Relaxed point defects in Sr3Ba3InScIr2O12 (R32)

Each is one defect in a periodic cell, named by the atoms that it adds and removes. Nearby atoms may have rearranged, and its site needn't be the most stable one. Unless it was free, the lattice is the bulk crystal's, which may come from another functional.

One Ba vacancy (Ba8In3Ir6O36Sc3Sr9, charge -2), loosely relaxed in r2SCAN:
65
Lattice="4.9684 -8.6056 0 -4.9684 -8.6056 0 0 0 -11.4535" pbc="T T T"
Sr 3.13 -11.756 -11.433
O 0.643 -12.917 -11.041
O -1.561 -11.324 -11.029
O 0.926 -10.21 -11.016
Ir 0.004 -5.734 -10.528
O -3.348 -8.78 -9.958
O -0.664 -15.721 -9.929
O 4.007 -9.906 -9.927
Sc -0.009 -11.504 -9.552
Ba 1.829 -8.292 -9.45
Ba -3.121 -6.074 -9.533
Ba 1.275 -2.849 -9.514
O -0.653 -7.222 -9.165
O 1.617 -5.573 -9.17
O -0.941 -4.437 -9.136
Ir -4.954 -8.599 -8.549
O 0.894 -12.782 -8.084
O -1.568 -11.671 -8.085
O 0.623 -10.108 -8.113
Sr -1.346 -14.373 -7.613
In 0.009 -5.742 -7.601
Sr 3.03 -11.024 -7.474
Sr -1.609 -8.904 -7.534
O 3.437 -8.404 -7.202
O -4.03 -7.343 -7.206
O 0.624 -1.428 -7.197
Ir -0.012 -11.506 -6.729
O -0.966 -7.004 -6.086
O 1.59 -5.834 -6.104
O -0.687 -4.22 -6.094
Ba 1.831 -14.035 -5.729
Sc 4.944 -8.606 -5.727
Ba 1.831 -3.173 -5.724
O -0.688 -12.991 -5.365
O 1.588 -11.375 -5.352
O -0.968 -10.205 -5.37
Ir -0.01 -5.703 -4.727
O 0.624 -15.783 -4.26
O 3.436 -8.803 -4.253
O -4.035 -9.869 -4.248
Sr 3.03 -6.186 -3.983
In 0.009 -11.467 -3.856
Sr -1.605 -8.303 -3.924
Sr -1.346 -2.836 -3.845
O -1.568 -5.54 -3.372
O 0.892 -4.426 -3.37
O 0.624 -7.101 -3.344
Ir -4.955 -8.609 -2.905
O -0.941 -12.769 -2.321
O 1.617 -11.633 -2.287
O -0.652 -9.985 -2.292
Ba 1.831 -8.914 -2.003
Ba 1.274 -14.357 -1.946
Ba -3.122 -11.134 -1.925
Sc -0.008 -5.705 -1.904
O -3.35 -8.429 -1.496
O 4.008 -7.301 -1.528
O -0.665 -1.487 -1.526
Ir 0.005 -11.474 -0.928
O 0.927 -6.998 -0.437
O -1.56 -5.883 -0.429
O 0.642 -4.291 -0.415
Sr -1.306 -8.606 -0.001
In 4.96 -8.604 -0.001
Sr 3.13 -5.452 -0.025

One Ba vacancy (Ba8In3Ir6O36Sc3Sr9, charge -1, atomic moments summing to 1 μB), loosely relaxed in r2SCAN:
65
Lattice="4.9684 -8.6056 0 -4.9684 -8.6056 0 0 0 -11.4535" pbc="T T T"
Sr 3.132 -11.751 -11.435
O 0.642 -12.915 -11.04
O -1.558 -11.323 -11.03
O 0.922 -10.213 -11.02
Ir 0.004 -5.732 -10.527
O -0.665 -15.734 -9.915
O 4.012 -9.909 -9.922
O -3.358 -8.779 -9.948
Sc -0.008 -11.498 -9.559
Ba 1.821 -8.297 -9.461
Ba -3.122 -6.069 -9.534
Ba 1.28 -2.857 -9.516
O -0.656 -7.219 -9.168
O 1.611 -5.577 -9.17
O -0.94 -4.442 -9.135
Ir -4.953 -8.601 -8.55
O 0.888 -12.772 -8.064
O -1.561 -11.66 -8.067
O 0.625 -10.109 -8.109
Sr -1.36 -14.39 -7.612
In 0.004 -5.749 -7.603
Sr 3.047 -11.023 -7.486
Sr -1.611 -8.889 -7.543
O 3.442 -8.405 -7.213
O -4.037 -7.339 -7.208
O 0.628 -1.42 -7.205
Ir -0.009 -11.497 -6.728
O -0.962 -7.005 -6.078
O 1.577 -5.833 -6.086
O -0.688 -4.23 -6.069
Sc 4.947 -8.595 -5.728
Ba -3.138 -5.441 -5.725
Ba 1.821 -3.17 -5.725
O -0.688 -12.981 -5.379
O 1.582 -11.377 -5.372
O -0.957 -10.212 -5.389
Ir -0.006 -5.711 -4.727
O 0.622 -15.779 -4.256
O -4.027 -9.856 -4.245
O 3.441 -8.792 -4.242
Sr 3.047 -6.172 -3.968
In 0.009 -11.475 -3.852
Sr -1.608 -8.312 -3.925
Sr -1.353 -2.823 -3.835
O 0.627 -7.096 -3.353
O -1.556 -5.539 -3.388
O 0.889 -4.428 -3.379
Ir -4.952 -8.608 -2.906
O -0.94 -12.776 -2.32
O 1.61 -11.635 -2.287
O -0.655 -9.997 -2.293
Ba 1.822 -8.913 -1.994
Ba 1.283 -14.354 -1.943
Ba -3.125 -11.143 -1.921
Sc -0.003 -5.698 -1.898
O -3.356 -8.434 -1.508
O 4.017 -7.31 -1.539
O -0.666 -1.484 -1.537
Ir 0.003 -11.479 -0.93
O 0.928 -6.991 -0.435
O -1.556 -5.882 -0.427
O 0.645 -4.292 -0.414
Sr -1.312 -8.605 0
In 4.954 -8.613 -0.002
Sr 3.132 -5.457 -0.025

One Sr vacancy (Ba9In3Ir6O36Sc3Sr8, charge -2), loosely relaxed in r2SCAN:
65
Lattice="4.9684 -8.6056 0 -4.9684 -8.6056 0 0 0 -11.4535" pbc="T T T"
O 0.672 -12.99 -11.062
O -1.517 -11.55 -11.037
O 1.069 -10.377 -11.037
Ir 0.041 -5.656 -10.508
O -0.684 -15.745 -9.919
O 3.992 -9.904 -9.924
O -3.432 -8.792 -9.859
Sc 0.014 -11.515 -9.62
Ba 1.73 -8.292 -9.633
Ba -3.049 -6.144 -9.646
Ba 1.328 -2.839 -9.567
O -0.608 -7.101 -9.064
O 1.643 -5.544 -9.125
O -0.934 -4.375 -9.13
Ir 4.917 -8.61 -8.546
O 0.914 -12.772 -8.125
O -1.559 -11.621 -8.088
O 0.623 -10.05 -8.109
Sr -1.303 -14.365 -7.662
Sr 3.127 -11.153 -7.661
Sr -1.807 -8.891 -7.743
In 0.025 -5.692 -7.589
O 3.354 -8.419 -7.188
O -4.071 -7.348 -7.204
O 0.583 -1.444 -7.193
Ir 0.002 -11.486 -6.766
O -0.957 -7.046 -6.066
O 1.627 -5.883 -6.069
O -0.66 -4.239 -6.072
Ba -3.126 -11.772 -5.716
Ba 1.259 -8.605 -5.735
Sc 4.932 -8.607 -5.733
Ba -3.128 -5.441 -5.747
O -0.66 -12.975 -5.393
O 1.627 -11.329 -5.395
O -0.955 -10.165 -5.397
Ir 0.002 -5.726 -4.698
O 0.583 -15.769 -4.271
O -4.068 -9.865 -4.259
O 3.354 -8.796 -4.279
In 0.026 -11.524 -3.876
Sr 3.128 -6.058 -3.805
Sr -1.303 -2.85 -3.801
Sr -1.809 -8.322 -3.724
O 0.623 -7.163 -3.355
O -1.558 -5.589 -3.376
O 0.915 -4.442 -3.338
Ir 4.917 -8.604 -2.919
O -0.607 -10.114 -2.401
O -0.934 -12.838 -2.335
O 1.644 -11.669 -2.338
Ba 1.329 -14.372 -1.901
Ba -3.05 -11.07 -1.815
Ba 1.732 -8.922 -1.827
Sc 0.014 -5.699 -1.845
O -3.432 -8.422 -1.606
O 3.992 -7.308 -1.541
O -0.684 -1.47 -1.547
Ir 0.042 -11.558 -0.955
O 1.068 -6.837 -0.425
O -1.517 -5.662 -0.426
O 0.673 -4.226 -0.401
Sr -1.798 -14.065 -0.001
In -4.933 -8.607 -0.006
Sr -1.797 -3.147 -0.011

One Sc vacancy (Ba9In3Ir6O36Sc2Sr9, charge -2, atomic moments summing to 0.9 μB), loosely relaxed in r2SCAN:
65
Lattice="4.9684 -8.6056 0 -4.9684 -8.6056 0 0 0 -11.4535" pbc="T T T"
Sr -1.326 -8.607 -11.452
Sr 3.145 -5.445 -11.45
O 0.63 -12.888 -11.017
O -1.542 -11.313 -11.016
O 0.904 -10.219 -11.015
Ir -0.003 -5.737 -10.534
O -0.674 -15.715 -9.946
O 4.005 -9.937 -9.948
O -3.343 -8.774 -9.948
Ba 1.802 -8.293 -9.57
Ba -3.125 -6.025 -9.575
Ba 1.314 -2.892 -9.574
Sc -0.002 -11.473 -9.509
O -0.678 -7.209 -9.159
O 1.606 -5.584 -9.156
O -0.939 -4.418 -9.157
Ir 4.967 -8.606 -8.569
O 0.942 -12.722 -8.073
O -1.556 -11.668 -8.073
O 0.608 -10.03 -8.072
Sr -1.286 -14.465 -7.585
Sr 3.23 -11.088 -7.586
Sr -1.948 -8.868 -7.592
In -0.005 -5.737 -7.624
O 3.311 -8.43 -7.428
O -3.991 -7.256 -7.426
O 0.677 -1.521 -7.427
Ir -0.002 -11.473 -6.727
O -0.944 -7.055 -6.1
O 1.608 -5.891 -6.101
O -0.676 -4.261 -6.098
Ba 1.783 -14.11 -5.725
Ba 1.391 -8.603 -5.729
Ba 1.785 -3.101 -5.728
O -0.675 -12.948 -5.356
O 1.608 -11.315 -5.352
O -0.945 -10.154 -5.354
Ir -0.002 -5.736 -4.727
O 0.674 -15.687 -4.027
O -3.992 -9.951 -4.026
O 3.31 -8.776 -4.026
Sr -1.951 -8.341 -3.865
Sr 3.232 -6.121 -3.87
Sr -1.286 -2.745 -3.865
In -0.005 -11.473 -3.83
O 0.613 -7.178 -3.382
O -1.556 -5.548 -3.381
O 0.939 -4.485 -3.38
Ir 4.965 -8.605 -2.884
O -0.941 -12.792 -2.297
O 1.607 -11.627 -2.298
O -0.677 -10.001 -2.296
Ba 1.311 -14.318 -1.883
Ba -3.124 -11.186 -1.878
Ba 1.803 -8.918 -1.882
Sc -0.001 -5.737 -1.945
O -3.343 -8.438 -1.505
O 4.005 -7.277 -1.505
O -0.675 -1.499 -1.508
Ir -0.003 -11.474 -0.921
O 0.905 -6.992 -0.438
O -1.542 -5.896 -0.44
O 0.632 -4.323 -0.437
In 4.962 -8.608 0
Sr -1.825 -3.161 -0.005

One Ir vacancy (Ba9In3Ir5O36Sc3Sr9, charge -3), loosely relaxed in r2SCAN:
65
Lattice="4.9684 -8.6056 0 -4.9684 -8.6056 0 0 0 -11.4535" pbc="T T T"
In 4.962 -8.603 -11.218
O 0.721 -12.854 -11.03
O -1.559 -11.406 -11.029
O 0.832 -10.155 -11.028
Ir -0.002 -5.735 -10.504
O -0.73 -15.532 -10.037
O 3.876 -10.073 -10.044
O -3.158 -8.812 -10.043
Sc -0.002 -11.472 -9.54
Ba 1.935 -8.289 -9.516
Ba -3.19 -6.139 -9.524
Ba 1.248 -2.776 -9.521
O -0.628 -7.214 -9.13
O 1.587 -5.536 -9.127
O -0.97 -4.456 -9.128
O 0.874 -12.769 -8.085
O -1.562 -11.587 -8.085
O 0.682 -10.063 -8.085
Sr -1.257 -14.507 -7.716
Sr 3.256 -11.034 -7.713
Sr -2.001 -8.873 -7.72
In -0.004 -5.735 -7.601
O 3.309 -8.334 -7.137
O -3.901 -7.299 -7.135
O 0.599 -1.571 -7.139
Ir -0.002 -11.471 -6.738
O -0.943 -7.045 -6.065
O 1.603 -5.894 -6.067
O -0.668 -4.263 -6.064
Sc -4.968 -8.602 -6.025
Ba 1.843 -13.995 -5.694
Ba 1.27 -8.604 -5.705
Ba 1.852 -3.207 -5.698
O -0.65 -12.954 -5.351
O 1.602 -11.288 -5.346
O -0.961 -10.168 -5.349
Ir -0.001 -5.735 -4.694
O 0.605 -15.757 -4.232
O -4.015 -9.85 -4.236
O 3.414 -8.807 -4.239
Sr -1.926 -8.323 -3.871
Sr 3.21 -6.11 -3.879
Sr -1.284 -2.772 -3.872
In -0.006 -11.472 -3.831
O 0.676 -7.153 -3.343
O -1.565 -5.611 -3.341
O 0.887 -4.44 -3.34
Ir 4.967 -8.603 -2.883
O -0.938 -12.8 -2.316
O 1.614 -11.618 -2.317
O -0.685 -9.996 -2.313
Ba 1.271 -14.383 -1.867
Ba -3.162 -11.111 -1.862
Ba 1.886 -8.921 -1.867
Sc 0 -5.735 -1.891
O -3.385 -8.419 -1.505
O 4.011 -7.317 -1.512
O -0.641 -1.471 -1.517
Ir -0.001 -11.472 -0.93
O 0.95 -6.973 -0.42
O -1.547 -5.941 -0.422
O 0.596 -4.293 -0.418
Sr -1.286 -8.589 -0.037
Sr 3.114 -5.417 -0.04
Sr -1.831 -3.198 -0.045

One In vacancy (Ba9In2Ir6O36Sc3Sr9, charge -3), loosely relaxed in r2SCAN:
65
Lattice="4.9684 -8.6056 0 -4.9684 -8.6056 0 0 0 -11.4535" pbc="T T T"
O 0.6 -12.918 -11.033
O -1.545 -11.266 -11.033
O 0.956 -10.234 -11.032
Ir 0.003 -5.736 -10.518
O -0.731 -15.554 -9.689
O 3.903 -10.069 -9.686
O -3.167 -8.797 -9.686
Sc 0.003 -11.472 -9.576
Ba 1.937 -8.299 -9.602
Ba -3.19 -6.133 -9.607
Ba 1.258 -2.774 -9.609
O -0.608 -7.22 -9.144
O 1.588 -5.522 -9.138
O -0.976 -4.469 -9.14
Ir -4.966 -8.605 -8.552
O 0.925 -12.741 -8.092
O -1.557 -11.64 -8.092
O 0.638 -10.038 -8.09
Sr -1.803 -8.892 -7.652
Sr -1.333 -14.329 -7.648
Sr 3.143 -11.197 -7.645
In -0.001 -5.736 -7.631
O 3.396 -8.417 -7.192
O -4.018 -7.333 -7.191
O 0.626 -1.458 -7.193
Ir 0.002 -11.473 -6.743
O -0.945 -7.04 -6.093
O 1.604 -5.903 -6.091
O -0.658 -4.263 -6.089
Ba 1.836 -14.025 -5.726
Sc -4.965 -8.605 -5.728
Ba 1.298 -8.603 -5.73
Ba 1.837 -3.184 -5.732
O -0.657 -12.946 -5.368
O 1.604 -11.305 -5.364
O -0.944 -10.168 -5.366
Ir 0.002 -5.736 -4.714
O 0.628 -15.751 -4.264
O -4.017 -9.876 -4.265
O 3.397 -8.79 -4.265
In -0.001 -11.472 -3.826
Sr -1.803 -8.316 -3.808
Sr 3.144 -6.011 -3.812
Sr -1.332 -2.882 -3.805
O 0.638 -7.169 -3.365
O -1.557 -5.569 -3.365
O 0.926 -4.468 -3.365
Ir -4.965 -8.604 -2.906
O -0.976 -12.739 -2.318
O 1.589 -11.685 -2.317
O -0.608 -9.989 -2.313
Ba 1.256 -14.433 -1.85
Ba 1.939 -8.91 -1.852
Sc 0.004 -5.735 -1.88
Ba -3.192 -11.078 -1.847
O -3.164 -8.412 -1.772
O 3.904 -7.139 -1.771
O -0.73 -1.653 -1.769
Ir 0.003 -11.473 -0.938
O 0.957 -6.974 -0.424
O -1.545 -5.945 -0.425
O 0.598 -4.29 -0.422
Sr -1.753 -14.168 -0.002
Sr -1.454 -8.606 0.001
Sr -1.752 -3.04 -0.004

One In vacancy (Ba9In2Ir6O36Sc3Sr9, charge -2, atomic moments summing to 1 μB), loosely relaxed in r2SCAN:
65
Lattice="4.9684 -8.6056 0 -4.9684 -8.6056 0 0 0 -11.4535" pbc="T T T"
O 0.592 -12.922 -11.029
O -1.547 -11.261 -11.028
O 0.958 -10.237 -11.027
Ir 0.002 -5.738 -10.527
O -0.72 -15.594 -9.679
O 3.927 -10.043 -9.679
O -3.208 -8.791 -9.678
Sc 0.002 -11.473 -9.57
Ba 1.91 -8.296 -9.601
Ba -3.175 -6.113 -9.606
Ba 1.269 -2.799 -9.608
O -0.617 -7.222 -9.156
O 1.592 -5.529 -9.15
O -0.974 -4.464 -9.151
Ir -4.965 -8.605 -8.569
O 0.922 -12.742 -8.085
O -1.557 -11.636 -8.084
O 0.641 -10.04 -8.083
Sr -1.781 -8.898 -7.651
Sr -1.338 -14.307 -7.648
Sr 3.13 -11.212 -7.645
In 0 -5.737 -7.639
O 3.418 -8.428 -7.207
O -4.036 -7.342 -7.204
O 0.633 -1.432 -7.207
Ir 0.002 -11.472 -6.734
O -0.942 -7.043 -6.099
O 1.605 -5.901 -6.099
O -0.658 -4.263 -6.096
Ba 1.834 -14.028 -5.725
Sc -4.963 -8.601 -5.729
Ba 1.308 -8.602 -5.73
Ba 1.834 -3.177 -5.73
O -0.659 -12.945 -5.361
O 1.604 -11.306 -5.356
O -0.942 -10.164 -5.358
Ir 0.003 -5.736 -4.723
O 0.63 -15.772 -4.251
O -4.037 -9.862 -4.251
O 3.417 -8.775 -4.249
In -0.001 -11.472 -3.818
Sr -1.781 -8.309 -3.808
Sr 3.129 -5.994 -3.813
Sr -1.337 -2.9 -3.805
O 0.642 -7.169 -3.373
O -1.557 -5.571 -3.373
O 0.923 -4.467 -3.372
Ir -4.965 -8.602 -2.887
O -0.975 -12.747 -2.307
O 1.592 -11.68 -2.306
O -0.617 -9.988 -2.302
Ba 1.268 -14.407 -1.853
Ba 1.912 -8.914 -1.853
Sc 0.003 -5.737 -1.887
Ba -3.177 -11.099 -1.849
O -3.207 -8.421 -1.781
O 3.929 -7.172 -1.779
O -0.719 -1.619 -1.776
Ir 0.001 -11.474 -0.931
O 0.963 -6.971 -0.429
O -1.545 -5.954 -0.431
O 0.594 -4.289 -0.427
Sr -1.751 -14.173 0.001
Sr -1.46 -8.608 0
Sr -1.749 -3.033 -0.005

One interstitial O atom (Ba9In3Ir6O37Sc3Sr9, charge -2), relaxed in r2SCAN:
67
Lattice="4.9684 -8.6056 0 -4.9684 -8.6056 0 0 0 -11.4535" pbc="T T T"
Sr 3.131 -5.434 -11.451
O 0.631 -12.908 -10.998
O -1.562 -11.299 -10.996
O 0.934 -10.226 -10.997
Ir 0.008 -5.747 -10.572
O -0.69 -15.699 -9.963
O 4.039 -9.91 -9.95
O -3.327 -8.766 -9.977
Ba -3.128 -6.067 -9.551
Sc -0.002 -11.492 -9.516
Ba 1.872 -8.307 -9.54
Ba 1.295 -2.852 -9.54
O -0.646 -7.251 -9.217
O 1.618 -5.584 -9.202
O -0.945 -4.445 -9.22
Ir -4.917 -8.545 -8.586
O 0.89 -12.78 -8.06
O -1.557 -11.667 -8.1
O 0.669 -10.085 -8.043
In 0.026 -5.839 -7.678
Sr -1.324 -14.337 -7.607
Sr 3.127 -11.259 -7.645
Sr -1.759 -8.926 -7.613
O -3.988 -9.899 -7.373
O 3.426 -8.206 -7.303
O -4.015 -7.287 -7.262
Ir -0.046 -11.52 -6.696
O -0.7 -4.489 -6.229
O -0.888 -7.174 -6.083
O 1.597 -5.961 -6.11
Ba 1.642 -3.125 -5.754
Ba 1.437 -8.736 -5.705
Ba -3.161 -5.478 -5.727
O -0.993 -1.834 -5.72
Sc -0.076 -0.148 -5.726
O -0.784 -12.963 -5.37
O -0.984 -10.206 -5.35
O 1.448 -11.442 -5.235
Ir -0.008 -5.806 -4.763
O 0.65 -15.712 -4.188
O -3.809 -9.719 -4.148
O 3.369 -8.434 -4.095
Sr 3.106 -6.001 -3.851
In -0.098 -11.504 -3.783
Sr -1.796 -8.314 -3.845
Sr -1.382 -2.934 -3.792
O 0.639 -7.177 -3.356
O -1.567 -5.633 -3.397
O 0.866 -4.462 -3.415
Ir 0.036 -17.138 -2.872
O -0.669 -9.996 -2.254
O -0.985 -12.791 -2.242
O 1.588 -11.656 -2.241
Ba 1.287 -14.347 -1.906
Ba -3.158 -11.133 -1.916
Ba 1.857 -8.925 -1.916
Sc -0.004 -5.749 -1.941
O -3.314 -8.44 -1.489
O 4.004 -7.268 -1.485
O -0.656 -1.466 -1.515
Ir -0.008 -11.477 -0.886
O 0.931 -7.012 -0.46
O -1.55 -5.903 -0.461
O 0.63 -4.309 -0.458
In -4.962 -8.593 -0.004
Sr -1.302 -8.618 0
Sr -1.817 -3.165 -0.004

One interstitial O atom (Ba9In3Ir6O37Sc3Sr9, charge -1, atomic moments summing to 0.9 μB), relaxed in r2SCAN:
67
Lattice="4.9684 -8.6056 0 -4.9684 -8.6056 0 0 0 -11.4535" pbc="T T T"
Sr 3.138 -5.441 -11.448
O 0.626 -12.909 -10.998
O -1.566 -11.3 -10.998
O 0.924 -10.226 -10.998
Ir 0.008 -5.751 -10.569
O -3.351 -8.761 -9.97
O -0.675 -15.727 -9.948
O 4.035 -9.913 -9.933
Ba 1.293 -2.876 -9.556
Sc -0.009 -11.488 -9.515
Ba 1.849 -8.309 -9.543
Ba -3.122 -6.054 -9.549
O -0.651 -7.251 -9.215
O 1.62 -5.589 -9.201
O -0.946 -4.449 -9.214
Ir -4.916 -8.547 -8.586
O 0.876 -12.777 -8.055
O -1.57 -11.642 -8.09
O 0.664 -10.08 -8.037
In 0.023 -5.835 -7.675
Sr -1.329 -14.309 -7.613
Sr 3.111 -11.272 -7.638
Sr -1.745 -8.922 -7.615
O -4.031 -9.885 -7.391
O 3.456 -8.207 -7.328
O -4.006 -7.298 -7.262
Ir -0.051 -11.511 -6.692
O -0.695 -4.476 -6.214
O -0.881 -7.171 -6.085
O 1.605 -5.958 -6.114
Ba 1.437 -8.732 -5.711
Ba -3.159 -5.475 -5.726
Ba 1.652 -3.127 -5.75
O -0.979 -1.791 -5.724
Sc -0.055 -0.111 -5.731
O -0.787 -12.957 -5.37
O -0.985 -10.196 -5.343
O 1.453 -11.436 -5.243
Ir 0.003 -5.807 -4.764
O 0.642 -15.716 -4.192
O -3.837 -9.699 -4.123
O 3.404 -8.466 -4.072
Sr 3.101 -5.984 -3.852
In -0.092 -11.505 -3.783
Sr -1.77 -8.304 -3.842
Sr -1.384 -2.953 -3.806
O 0.662 -7.182 -3.367
O -1.557 -5.638 -3.4
O 0.878 -4.466 -3.418
Ir 0.034 -17.139 -2.873
O -0.676 -9.998 -2.253
O -0.982 -12.798 -2.243
O 1.587 -11.655 -2.243
Ba 1.299 -14.332 -1.91
Ba -3.15 -11.157 -1.908
Ba 1.836 -8.937 -1.899
Sc 0.003 -5.754 -1.939
O -3.345 -8.443 -1.508
O 4.025 -7.287 -1.496
O -0.658 -1.469 -1.53
Ir -0.012 -11.48 -0.887
O 0.934 -7.013 -0.456
O -1.548 -5.909 -0.459
O 0.632 -4.316 -0.456
Sr -1.312 -8.616 -0.003
Sr -1.822 -3.169 -0.005
In -0.009 -0.015 -0.003

One interstitial Ba atom (Ba10In3Ir6O36Sc3Sr9, charge +2), loosely relaxed in r2SCAN:
67
Lattice="4.9684 -8.6056 0 -4.9684 -8.6056 0 0 0 -11.4535" pbc="T T T"
Sr -1.816 -3.241 -11.435
O 0.579 -12.982 -11.09
O -1.529 -11.332 -10.999
O 0.947 -10.314 -11.022
Ir 0.004 -5.791 -10.534
Ba -3.317 -6.33 -10.141
O -3.416 -8.904 -9.97
O -0.716 -15.855 -9.945
O 4.005 -10.003 -9.85
Ba 1.82 -8.388 -9.56
Ba 1.315 -2.939 -9.559
Sc 0.038 -11.6 -9.548
O 1.72 -5.659 -9.281
O -0.663 -7.163 -9.074
O -0.858 -4.489 -9.113
Ir -0.01 -0.057 -8.532
O 0.966 -12.907 -8.095
O -1.503 -11.853 -8.074
O 0.742 -10.221 -8.081
Ba -1.798 -9.13 -7.652
Sr -1.159 -14.423 -7.622
Sr 3.193 -11.125 -7.611
Sr -2.225 -5.822 -7.617
In 0.47 -5.77 -7.626
O 3.416 -8.461 -7.185
O 0.579 -1.495 -7.159
O -4.065 -7.339 -7.14
Ir 0.044 -11.605 -6.712
O -0.682 -4.424 -6.192
O -0.869 -7.108 -6.081
O 1.714 -5.949 -5.972
Ba 1.316 -8.685 -5.698
Ba 1.831 -3.236 -5.667
Sc -0.005 -0.047 -5.698
O -0.912 -10.268 -5.359
O -0.703 -12.992 -5.296
O 1.613 -11.331 -5.314
Ba 1.664 -13.906 -5.108
Ir 0.002 -5.799 -4.708
O 0.569 -15.849 -4.158
O -4.011 -9.895 -4.231
O 3.425 -8.88 -4.235
In -0.064 -11.464 -3.782
Sr -1.813 -8.37 -3.804
Sr 3.086 -6.098 -3.767
Sr -1.263 -2.852 -3.761
O 0.686 -7.203 -3.373
O 0.871 -4.49 -3.362
O -1.539 -5.722 -3.324
Ir -0.015 -0.082 -2.862
O -0.976 -12.835 -2.293
O 1.58 -11.738 -2.337
O -0.686 -10.01 -2.267
Ba 1.239 -14.415 -1.896
Ba -3.14 -11.217 -1.882
Ba 1.824 -8.991 -1.909
Sc 0.024 -5.796 -1.895
O -3.391 -8.479 -1.459
O 3.99 -7.388 -1.495
O -0.691 -1.602 -1.521
Ir -0.014 -11.53 -0.928
O -1.542 -5.88 -0.46
O 0.869 -7.098 -0.426
O 0.681 -4.386 -0.42
Sr -1.265 -8.761 -0.051
Sr 3.081 -5.516 -0.024
In -0.086 -0.169 -0.003

One interstitial Sr atom (Ba9In3Ir6O36Sc3Sr10, charge +2), loosely relaxed in r2SCAN:
67
Lattice="4.9684 -8.6056 0 -4.9684 -8.6056 0 0 0 -11.4535" pbc="T T T"
O 0.653 -12.986 -11.049
O -1.513 -11.262 -10.981
O 0.984 -10.278 -11.012
Ir 0.024 -5.772 -10.577
O -0.646 -15.775 -9.943
O 4.077 -9.966 -9.942
O -3.344 -8.794 -9.935
Sc 0.077 -11.595 -9.596
Ba 1.904 -8.32 -9.603
Ba 1.276 -2.938 -9.571
Ba -3.117 -6.107 -9.533
O -0.615 -7.275 -9.268
O 1.607 -5.603 -9.189
O -0.952 -4.487 -9.195
Ir 0 -0.029 -8.56
Sr -1.548 -9.198 -8.282
O -1.513 -11.729 -8.123
O 0.691 -10.131 -8.127
O 0.95 -12.786 -8.047
Sr -1.323 -14.358 -7.677
Sr 3.128 -11.237 -7.684
In 0 -5.776 -7.678
O 3.313 -8.553 -7.283
O 0.684 -1.387 -7.155
O 0.735 -15.911 -7.143
Ir 0.004 -11.511 -6.729
O -0.97 -7.063 -6.161
O 1.591 -5.97 -6.138
O -0.674 -4.31 -6.135
Ba 1.807 -3.325 -5.778
Ba 1.805 -13.952 -5.702
Sr -2.679 -8.642 -5.748
Ba 1.219 -8.635 -5.738
Sc 4.634 -8.63 -5.739
O -0.673 -12.96 -5.344
O 1.594 -11.304 -5.344
O -0.966 -10.209 -5.319
Ir 0.003 -5.762 -4.752
O 0.699 -15.886 -4.319
O 0.745 -1.357 -4.332
O 3.316 -8.714 -4.196
In -0.001 -11.492 -3.803
Sr 3.127 -6.033 -3.797
Sr -1.326 -2.914 -3.8
O 0.684 -7.143 -3.353
O -1.512 -5.54 -3.356
O 0.955 -4.491 -3.434
Sr -1.562 -8.075 -3.213
Ir 0.004 -0.031 -2.918
O -0.955 -12.779 -2.287
O 1.604 -11.67 -2.292
O -0.616 -9.991 -2.211
Ba 1.277 -14.33 -1.909
Ba -3.121 -11.165 -1.946
Ba 1.901 -8.953 -1.88
Sc 0.074 -5.679 -1.887
O -3.342 -8.476 -1.542
O 4.075 -7.303 -1.541
O -0.648 -1.497 -1.539
Ir 0.023 -11.498 -0.903
O 0.971 -7.005 -0.467
O -1.516 -5.994 -0.496
O 0.668 -4.293 -0.433
Sr -1.799 -14.08 -0.007
In -4.948 -8.636 -0.014
Sr -1.264 -8.634 -0.014
Sr -1.794 -3.192 -0.022

One interstitial Sc atom (Ba9In3Ir6O36Sc4Sr9, charge +3), loosely relaxed in r2SCAN:
67
Lattice="4.9684 -8.6056 0 -4.9684 -8.6056 0 0 0 -11.4535" pbc="T T T"
Sr -1.359 -8.583 -11.445
In 4.932 -8.595 -11.44
O -1.612 -11.281 -11.063
O 0.558 -12.924 -11.041
O 0.957 -10.267 -11.001
Ir -0.032 -5.741 -10.531
O 3.98 -9.927 -9.951
O -0.704 -15.774 -9.86
O -3.424 -8.77 -9.891
Sc -0.145 -11.469 -9.625
Ba 1.783 -8.224 -9.57
Ba -3.187 -6.099 -9.584
Ba 1.245 -2.861 -9.545
O -0.685 -7.19 -9.153
O 1.575 -5.543 -9.161
O -0.99 -4.451 -9.173
Ir 4.907 -8.677 -8.514
Sr 2.71 -11.219 -8.318
O 0.789 -12.748 -8.155
O 0.491 -10.002 -8.184
O -1.635 -11.623 -8.03
Sr -1.332 -14.24 -7.678
Sr -1.808 -8.86 -7.691
In 0.002 -5.687 -7.639
O -4.041 -7.333 -7.225
O 3.4 -8.751 -7.072
O 0.486 -1.516 -7.1
Ir -0.01 -11.42 -6.787
O -0.968 -6.896 -6.128
O 1.604 -5.786 -6.114
Sc 3.718 -10.592 -5.867
Ba 1.21 -8.459 -5.754
O -0.676 -3.972 -5.849
Ba 1.86 -13.936 -5.728
Ba -3.012 -11.749 -5.662
O 1.785 -11.173 -5.68
Sc -4.783 -8.397 -5.685
O -0.845 -10.097 -5.357
O -0.552 -12.871 -5.332
Ir 0.022 -5.665 -4.694
O -3.881 -9.735 -4.292
O 3.536 -9.256 -4.342
O 0.534 -15.676 -4.206
In -0.008 -11.415 -3.823
Sr -1.776 -8.262 -3.766
Sr 3.138 -5.91 -3.759
O 0.705 -7.152 -3.444
O -1.53 -5.616 -3.329
O 0.964 -4.487 -3.299
Sr -1.198 -3.134 -3.28
Ir -0.002 -0.039 -2.913
O -0.967 -12.744 -2.307
O 1.572 -11.65 -2.306
O -0.646 -9.967 -2.288
Ba 1.249 -14.358 -1.887
Ba -3.093 -11.119 -1.866
Ba 1.838 -8.931 -1.912
Sc 0.033 -5.802 -1.857
O -3.412 -8.385 -1.544
O 3.972 -7.341 -1.547
O -0.635 -1.495 -1.513
Ir -0.016 -11.47 -0.93
O 0.903 -7.033 -0.408
O -1.572 -5.919 -0.433
O 0.578 -4.309 -0.448
Sr 3.113 -5.455 -0.004
Sr -1.848 -3.219 -0.039
